Relaxed structures: P4/mmm TiAl(001) on Fd-3m LuRh2(111)

15 cells of TiAl(001) on 5 of LuRh2(111), with [130] along [1-21]; the film is strained by +2.0% and −1.9% in the plane and +0.0% along its normal. The learned potential PET-MAD placed the film on the substrate, for up to three pairs of terminations. DFT then relaxed up to 6 Å on each side of the interface, with the rest of the substrate held and the rest of the film rigid, and the same atoms of each slab alone.

The interface (45 Al, 30 Lu, 60 Rh and 45 Ti atoms), relaxed in r2SCAN+rVV10:
180
Lattice="0 9.0502 0 -13.0628 -4.5251 0 0 0 36" pbc="T T F"
Lu -10.454 -3.022 6.51
Lu -7.841 1.504 6.51
Lu -2.616 1.504 6.51
Lu -5.229 6.029 6.51
Lu -0.004 6.029 6.51
Rh -10.456 -0.006 6.806
Rh -5.23 -0.006 6.806
Rh -7.843 4.519 6.806
Rh -2.618 4.519 6.806
Rh -0.005 9.044 6.806
Lu -7.837 -1.515 7.609
Lu -10.449 3.01 7.609
Lu -5.224 3.01 7.609
Lu 0.001 3.01 7.609
Lu -2.612 7.535 7.609
Rh -11.77 -3.778 8.995
Rh -10.445 -1.496 8.996
Rh -5.22 -1.496 8.996
Rh -11.744 0.742 8.999
Rh -9.157 0.747 8.995
Rh -6.519 0.742 8.999
Rh -3.932 0.747 8.995
Rh -1.294 0.742 8.999
Rh -13.058 3.03 8.996
Rh -7.832 3.03 8.996
Rh -2.607 3.03 8.996
Rh -9.132 5.267 8.999
Rh -6.544 5.272 8.995
Rh -3.907 5.267 8.999
Rh -1.319 5.272 8.995
Lu -7.838 -1.509 10.703
Lu -10.45 3.016 10.703
Lu -5.225 3.016 10.703
Lu 0 3.016 10.703
Lu -2.613 7.541 10.703
Rh -10.45 -3.016 11.119
Rh -7.838 1.51 11.119
Rh -2.612 1.51 11.119
Rh -5.225 6.035 11.119
Rh 0 6.035 11.119
Lu -10.45 0 11.681
Lu -5.225 0 11.681
Lu 0 0 11.681
Lu -7.838 4.525 11.681
Lu -2.613 4.525 11.681
Rh -9.146 -2.266 13.239
Rh -11.765 2.259 13.245
Rh -10.436 4.538 13.241
Rh -0.004 4.537 13.244
Rh -6.507 6.786 13.244
Rh -11.747 -2.277 13.256
Rh -7.826 0.01 13.275
Rh -2.608 0.004 13.286
Rh -9.137 2.268 13.292
Rh -6.533 2.264 13.299
Rh -3.91 2.262 13.298
Rh -1.307 2.258 13.266
Rh -5.216 4.539 13.261
Rh -3.924 6.788 13.289
Rh -1.296 6.779 13.29
Lu -10.45 0.004 14.792
Lu -5.24 -0.02 14.841
Lu -7.828 4.543 14.844
Lu -0.018 -0.006 14.853
Lu -2.608 4.565 14.872
Rh -7.832 -1.583 15.328
Rh -13.011 -1.455 15.338
Rh -10.562 3.093 15.347
Rh -5.209 3.082 15.404
Rh -2.596 7.535 15.416
Lu -2.638 1.512 16.015
Lu -10.499 -3.096 16.137
Lu -7.769 1.571 16.096
Lu -5.22 6.04 16.178
Lu -0.039 6.079 16.188
Rh -9.136 -0.71 17.348
Rh -10.384 1.477 17.305
Rh -11.665 -0.721 17.428
Rh -13.017 -3.016 17.45
Rh -6.608 -0.81 17.518
Rh -4.03 -0.717 17.459
Rh -5.283 1.502 17.474
Rh -9.122 3.688 17.483
Rh -1.247 3.76 17.459
Rh -8.053 6.011 17.504
Rh -3.784 3.668 17.585
Rh -6.393 3.978 17.628
Rh -1.447 8.472 17.618
Rh -11.855 3.626 17.676
Rh -2.588 6.074 17.659
Ti -8.561 0.735 19.323
Ti -2.549 1.623 19.32
Ti -9.605 -1.928 19.433
Ti -4.297 5.4 19.388
Ti -11.252 1.582 19.506
Ti -7.727 3.532 19.548
Ti -10.432 4.374 19.512
Ti -6.876 6.272 19.505
Ti -0.757 6.988 19.459
Ti -12.335 -1.147 19.583
Ti -5.814 -0.077 19.586
Ti -0.004 0.649 19.649
Ti -5.082 2.66 19.611
Ti -3.245 -1.081 19.67
Ti -1.83 4.373 19.651
Al -11.258 -2.868 21.523
Al -7.774 -1.016 21.472
Al -10.372 -0.163 21.468
Al -12.998 0.739 21.544
Al -6.899 1.67 21.504
Al -9.503 2.535 21.476
Al -6.014 4.448 21.541
Al -8.64 5.328 21.492
Al -5.129 7.098 21.547
Al -1.648 -0.164 21.611
Al -4.193 0.808 21.562
Al -0.895 2.508 21.566
Al -12.108 3.407 21.55
Al -3.438 3.481 21.601
Al -2.541 6.176 21.596
Ti -9.512 -1.947 23.529
Ti -12.126 -1.063 23.543
Ti -6.023 -0.132 23.531
Ti -8.626 0.76 23.538
Ti -11.232 1.639 23.544
Ti -5.165 2.581 23.542
Ti -7.776 3.482 23.527
Ti -10.366 4.374 23.533
Ti -6.899 6.211 23.548
Ti -12.981 -3.78 23.554
Ti -3.403 -1.05 23.557
Ti -2.544 1.66 23.622
Ti -1.676 4.368 23.556
Ti -4.296 5.293 23.592
Ti -0.78 7.074 23.588
Al -11.248 -2.862 25.576
Al -7.765 -1.052 25.576
Al -10.377 -0.147 25.576
Al -1.669 -0.147 25.576
Al -12.99 0.758 25.576
Al -4.281 0.758 25.576
Al -6.894 1.663 25.576
Al -9.506 2.568 25.576
Al -0.798 2.568 25.576
Al -12.119 3.473 25.576
Al -3.41 3.473 25.576
Al -6.023 4.378 25.576
Al -8.635 5.283 25.576
Al -2.539 6.188 25.576
Al -5.152 7.093 25.576
Ti -12.989 -3.767 27.613
Ti -9.506 -1.957 27.613
Ti -12.119 -1.052 27.613
Ti -3.41 -1.052 27.613
Ti -6.023 -0.147 27.613
Ti -8.635 0.758 27.613
Ti -11.248 1.663 27.613
Ti -2.539 1.663 27.613
Ti -5.152 2.568 27.613
Ti -7.764 3.473 27.613
Ti -10.377 4.378 27.613
Ti -1.668 4.378 27.613
Ti -4.281 5.283 27.613
Ti -6.893 6.188 27.613
Ti -0.798 7.093 27.613
Al -11.25 -2.861 29.529
Al -7.766 -1.051 29.529
Al -10.379 -0.146 29.529
Al -1.67 -0.146 29.529
Al -12.991 0.759 29.529
Al -4.283 0.759 29.529
Al -6.895 1.664 29.529
Al -9.508 2.569 29.529
Al -0.799 2.569 29.529
Al -12.12 3.474 29.529
Al -3.412 3.474 29.529
Al -6.024 4.379 29.529
Al -8.637 5.284 29.529
Al -2.541 6.189 29.529
Al -5.154 7.094 29.529

The strained slab of P4/mmm TiAl(001) alone (45 Al and 45 Ti atoms), relaxed in r2SCAN+rVV10:
90
Lattice="0 9.0502 0 -13.0628 -4.5251 0 0 0 23.04" pbc="T T F"
Ti -12.971 -3.734 6.526
Ti -9.488 -1.925 6.526
Ti -12.1 -1.02 6.526
Ti -3.394 -1.018 6.526
Ti -6.005 -0.114 6.527
Ti -8.616 0.791 6.527
Ti -11.229 1.696 6.526
Ti -2.523 1.698 6.527
Ti -5.134 2.602 6.527
Ti -7.745 3.506 6.527
Ti -10.359 4.411 6.526
Ti -1.651 4.411 6.526
Ti -4.264 5.316 6.527
Ti -6.875 6.22 6.527
Ti -0.779 7.127 6.526
Al -11.23 -2.829 8.461
Al -7.747 -1.019 8.461
Al -10.359 -0.114 8.461
Al -1.651 -0.114 8.46
Al -12.972 0.791 8.46
Al -4.263 0.791 8.462
Al -6.875 1.696 8.462
Al -9.488 2.601 8.461
Al -0.78 2.601 8.461
Al -12.101 3.506 8.461
Al -3.392 3.507 8.462
Al -6.005 4.411 8.462
Al -8.617 5.316 8.461
Al -2.521 6.222 8.461
Al -5.134 7.126 8.461
Ti -12.972 -3.734 10.506
Ti -9.488 -1.924 10.506
Ti -12.101 -1.019 10.506
Ti -3.392 -1.019 10.506
Ti -6.005 -0.114 10.506
Ti -8.617 0.791 10.506
Ti -11.23 1.696 10.506
Ti -2.521 1.696 10.506
Ti -5.134 2.601 10.506
Ti -7.746 3.506 10.506
Ti -10.359 4.411 10.506
Ti -1.65 4.411 10.506
Ti -4.263 5.316 10.506
Ti -6.875 6.221 10.506
Ti -0.779 7.126 10.506
Al -11.229 -2.829 12.517
Al -7.746 -1.019 12.517
Al -10.358 -0.114 12.517
Al -1.65 -0.114 12.517
Al -12.971 0.791 12.517
Al -4.263 0.791 12.517
Al -6.875 1.696 12.517
Al -9.488 2.601 12.517
Al -0.779 2.601 12.517
Al -12.1 3.506 12.517
Al -3.392 3.506 12.517
Al -6.004 4.411 12.517
Al -8.617 5.316 12.517
Al -2.521 6.221 12.517
Al -5.133 7.126 12.517
Ti -12.971 -3.734 14.553
Ti -9.487 -1.924 14.553
Ti -12.1 -1.019 14.553
Ti -3.391 -1.019 14.553
Ti -6.004 -0.114 14.553
Ti -8.617 0.791 14.553
Ti -11.229 1.696 14.553
Ti -2.521 1.696 14.553
Ti -5.133 2.601 14.553
Ti -7.746 3.506 14.553
Ti -10.358 4.411 14.553
Ti -1.65 4.411 14.553
Ti -4.262 5.316 14.553
Ti -6.875 6.221 14.553
Ti -0.779 7.126 14.553
Al -11.231 -2.828 16.47
Al -7.748 -1.018 16.47
Al -10.36 -0.113 16.47
Al -1.652 -0.113 16.47
Al -12.973 0.792 16.47
Al -4.264 0.792 16.47
Al -6.877 1.697 16.47
Al -9.489 2.602 16.47
Al -0.781 2.602 16.47
Al -12.102 3.507 16.47
Al -3.393 3.507 16.47
Al -6.006 4.412 16.47
Al -8.618 5.317 16.47
Al -2.522 6.222 16.47
Al -5.135 7.127 16.47

The interface (45 Al, 30 Lu, 60 Rh and 45 Ti atoms), relaxed in r2SCAN+rVV10:
180
Lattice="0 9.0502 0 -13.0628 -4.5251 0 0 0 35.84" pbc="T T F"
Lu -10.454 -3.022 6.531
Lu -7.841 1.504 6.531
Lu -2.616 1.504 6.531
Lu -5.229 6.029 6.531
Lu -0.004 6.029 6.531
Rh -10.456 -0.006 6.827
Rh -5.23 -0.006 6.827
Rh -7.843 4.519 6.827
Rh -2.618 4.519 6.827
Rh -0.005 9.044 6.827
Lu -7.837 -1.515 7.63
Lu -10.449 3.01 7.63
Lu -5.224 3.01 7.63
Lu 0.001 3.01 7.63
Lu -2.612 7.535 7.63
Rh -11.77 -3.778 9.016
Rh -10.445 -1.496 9.017
Rh -5.22 -1.496 9.017
Rh -11.744 0.742 9.02
Rh -9.157 0.747 9.016
Rh -6.519 0.742 9.02
Rh -3.932 0.747 9.016
Rh -1.294 0.742 9.02
Rh -13.058 3.03 9.017
Rh -7.832 3.03 9.017
Rh -2.607 3.03 9.017
Rh -9.132 5.267 9.02
Rh -6.544 5.272 9.016
Rh -3.907 5.267 9.02
Rh -1.319 5.272 9.016
Lu -7.838 -1.509 10.724
Lu -10.45 3.016 10.724
Lu -5.225 3.016 10.724
Lu 0 3.016 10.724
Lu -2.613 7.541 10.724
Rh -10.45 -3.016 11.14
Rh -7.838 1.51 11.14
Rh -2.612 1.51 11.14
Rh -5.225 6.035 11.14
Rh 0 6.035 11.14
Lu -10.45 0 11.702
Lu -5.225 0 11.702
Lu 0 0 11.702
Lu -7.838 4.525 11.702
Lu -2.613 4.525 11.702
Rh -7.82 -0.031 13.187
Rh -11.789 2.302 13.236
Rh -9.143 2.279 13.194
Rh -6.504 2.284 13.185
Rh -11.803 -2.193 13.306
Rh -9.186 -2.215 13.28
Rh -3.896 2.231 13.292
Rh -5.219 4.494 13.305
Rh -10.547 4.562 13.283
Rh -0.052 4.551 13.259
Rh -6.555 6.741 13.259
Rh -1.312 6.825 13.261
Rh -2.568 0.021 13.37
Rh -1.354 2.296 13.352
Rh -3.94 6.798 13.366
Lu -8.177 4.503 14.738
Lu -10.375 0.223 14.857
Lu -2.696 4.696 14.899
Lu -0.035 0.169 15.016
Lu -4.811 -0.194 15.228
Rh -10.428 2.879 15.349
Rh -7.744 -1.457 15.371
Rh -5.189 2.806 15.407
Rh -0.155 3.201 15.509
Lu -7.583 1.349 15.554
Rh -2.412 7.514 15.584
Lu -12.987 1.564 15.809
Lu -10.621 -2.413 15.871
Lu -5.588 5.682 15.868
Lu -2.479 2.027 16.542
Rh -8.394 5.763 17.144
Rh -7.148 3.559 17.163
Rh -10.598 4.544 17.163
Rh -1.536 4.897 17.542
Rh -9.044 -0.566 17.588
Rh -11.847 -0.386 17.601
Rh -3.821 6.324 17.629
Rh -12.75 -2.981 17.712
Rh -6.471 -1.582 17.737
Rh -5.75 1.116 17.722
Rh -0.511 7.947 17.686
Rh -3.114 -0.14 17.817
Rh -10.869 2.125 17.782
Rh -4.536 3.615 17.776
Al -8.529 1.885 18.128
Al -10.809 -2.131 19.085
Al -5.665 5.443 19.144
Al -12.78 1.484 19.163
Al -0.519 3.344 19.228
Al -1.338 0.715 19.305
Al -3.896 1.746 19.323
Al -11.745 4.218 19.28
Al -2.168 7.046 19.306
Al -8.201 -2.651 19.425
Al -4.783 -0.94 19.356
Al -7.354 -0.046 19.437
Al -6.453 2.779 19.424
Al -3.024 4.458 19.41
Al -10.227 0.504 19.455
Rh -9.029 3.902 19.488
Ti -12.642 -2.923 21.278
Ti -3.04 -0.097 21.318
Ti -8.292 1.766 21.33
Ti -10.904 2.525 21.279
Ti -4.753 3.575 21.331
Ti -0.43 7.938 21.317
Ti -6.484 -1.876 21.362
Ti -9.177 -1.023 21.382
Ti -11.844 -0.22 21.384
Ti -5.663 0.87 21.386
Ti -2.152 2.572 21.404
Ti -7.375 4.496 21.377
Ti -10.037 5.31 21.361
Ti -1.328 5.259 21.353
Ti -3.896 6.258 21.364
Al -8.277 -2.815 23.386
Al -10.905 -1.958 23.382
Al -4.78 -0.993 23.393
Al -7.409 -0.084 23.381
Al -10.03 0.79 23.374
Al -1.3 0.757 23.379
Al -12.631 1.674 23.379
Al -3.911 1.704 23.396
Al -6.538 2.633 23.381
Al -9.157 3.507 23.375
Al -0.446 3.468 23.404
Al -11.766 4.368 23.364
Al -3.048 4.412 23.403
Al -5.645 5.34 23.396
Al -2.17 7.123 23.386
Ti -12.63 -2.832 25.405
Ti -6.534 -1.926 25.405
Ti -9.147 -1.021 25.405
Ti -11.759 -0.116 25.405
Ti -3.051 -0.116 25.405
Ti -5.663 0.789 25.405
Ti -8.276 1.694 25.405
Ti -10.889 2.599 25.405
Ti -2.18 2.599 25.405
Ti -4.793 3.504 25.405
Ti -7.405 4.409 25.405
Ti -10.018 5.314 25.405
Ti -1.309 5.314 25.405
Ti -3.922 6.219 25.405
Ti -0.438 8.029 25.405
Al -8.277 -2.829 27.423
Al -10.889 -1.924 27.423
Al -4.793 -1.019 27.423
Al -7.406 -0.114 27.423
Al -10.018 0.791 27.423
Al -1.31 0.791 27.423
Al -12.631 1.696 27.423
Al -3.922 1.696 27.423
Al -6.535 2.601 27.423
Al -9.148 3.506 27.423
Al -0.439 3.506 27.423
Al -11.76 4.411 27.423
Al -3.052 4.411 27.423
Al -5.664 5.316 27.423
Al -2.181 7.127 27.423
Ti -12.634 -2.833 29.342
Ti -6.538 -1.928 29.342
Ti -9.15 -1.023 29.342
Ti -11.763 -0.118 29.342
Ti -3.054 -0.117 29.342
Ti -5.667 0.787 29.342
Ti -8.28 1.693 29.342
Ti -10.892 2.598 29.342
Ti -2.184 2.598 29.342
Ti -4.796 3.503 29.342
Ti -7.409 4.408 29.342
Ti -10.021 5.313 29.342
Ti -1.313 5.313 29.342
Ti -3.925 6.218 29.342
Ti -0.442 8.028 29.342

The strained slab of P4/mmm TiAl(001) alone (45 Al and 45 Ti atoms), relaxed in r2SCAN+rVV10:
90
Lattice="0 9.0502 0 -13.0628 -4.5251 0 0 0 23.04" pbc="T T F"
Al -8.262 -2.829 6.559
Al -10.874 -1.924 6.559
Al -4.778 -1.019 6.559
Al -7.391 -0.114 6.559
Al -10.003 0.791 6.559
Al -1.295 0.791 6.559
Al -12.616 1.696 6.559
Al -3.907 1.696 6.559
Al -6.52 2.601 6.559
Al -9.133 3.506 6.559
Al -0.424 3.506 6.559
Al -11.745 4.411 6.559
Al -3.037 4.411 6.559
Al -5.649 5.316 6.559
Al -2.166 7.126 6.559
Ti -12.616 -2.829 8.442
Ti -6.52 -1.924 8.442
Ti -9.133 -1.019 8.442
Ti -11.745 -0.114 8.442
Ti -3.037 -0.114 8.442
Ti -5.649 0.791 8.442
Ti -8.262 1.696 8.442
Ti -10.874 2.601 8.442
Ti -2.166 2.601 8.442
Ti -4.778 3.506 8.442
Ti -7.391 4.411 8.442
Ti -10.003 5.316 8.442
Ti -1.295 5.316 8.442
Ti -3.907 6.221 8.442
Ti -0.424 8.031 8.442
Al -8.262 -2.829 10.516
Al -10.874 -1.924 10.516
Al -4.778 -1.019 10.516
Al -7.391 -0.114 10.516
Al -10.003 0.791 10.516
Al -1.295 0.791 10.516
Al -12.616 1.696 10.516
Al -3.907 1.696 10.516
Al -6.52 2.601 10.516
Al -9.133 3.506 10.516
Al -0.424 3.506 10.516
Al -11.745 4.411 10.516
Al -3.037 4.411 10.516
Al -5.649 5.316 10.516
Al -2.166 7.126 10.516
Ti -12.616 -2.83 12.533
Ti -6.52 -1.924 12.533
Ti -9.132 -1.019 12.533
Ti -11.745 -0.114 12.533
Ti -3.036 -0.114 12.533
Ti -5.649 0.791 12.533
Ti -8.261 1.696 12.533
Ti -10.874 2.601 12.533
Ti -2.165 2.601 12.533
Ti -4.778 3.506 12.533
Ti -7.391 4.411 12.533
Ti -10.003 5.316 12.533
Ti -1.295 5.316 12.533
Ti -3.907 6.221 12.533
Ti -0.424 8.031 12.533
Al -8.262 -2.827 14.551
Al -10.875 -1.922 14.551
Al -4.779 -1.017 14.551
Al -7.391 -0.112 14.551
Al -10.004 0.793 14.551
Al -1.295 0.793 14.551
Al -12.617 1.698 14.551
Al -3.908 1.698 14.551
Al -6.52 2.603 14.551
Al -9.133 3.508 14.551
Al -0.424 3.508 14.551
Al -11.746 4.413 14.551
Al -3.037 4.413 14.551
Al -5.65 5.318 14.551
Al -2.166 7.128 14.551
Ti -12.619 -2.831 16.47
Ti -6.523 -1.926 16.47
Ti -9.136 -1.021 16.47
Ti -11.748 -0.116 16.47
Ti -3.04 -0.115 16.47
Ti -5.653 0.79 16.47
Ti -8.265 1.695 16.47
Ti -10.878 2.6 16.47
Ti -2.169 2.6 16.47
Ti -4.782 3.505 16.47
Ti -7.394 4.41 16.47
Ti -10.007 5.315 16.47
Ti -1.298 5.315 16.47
Ti -3.911 6.22 16.47
Ti -0.427 8.03 16.47
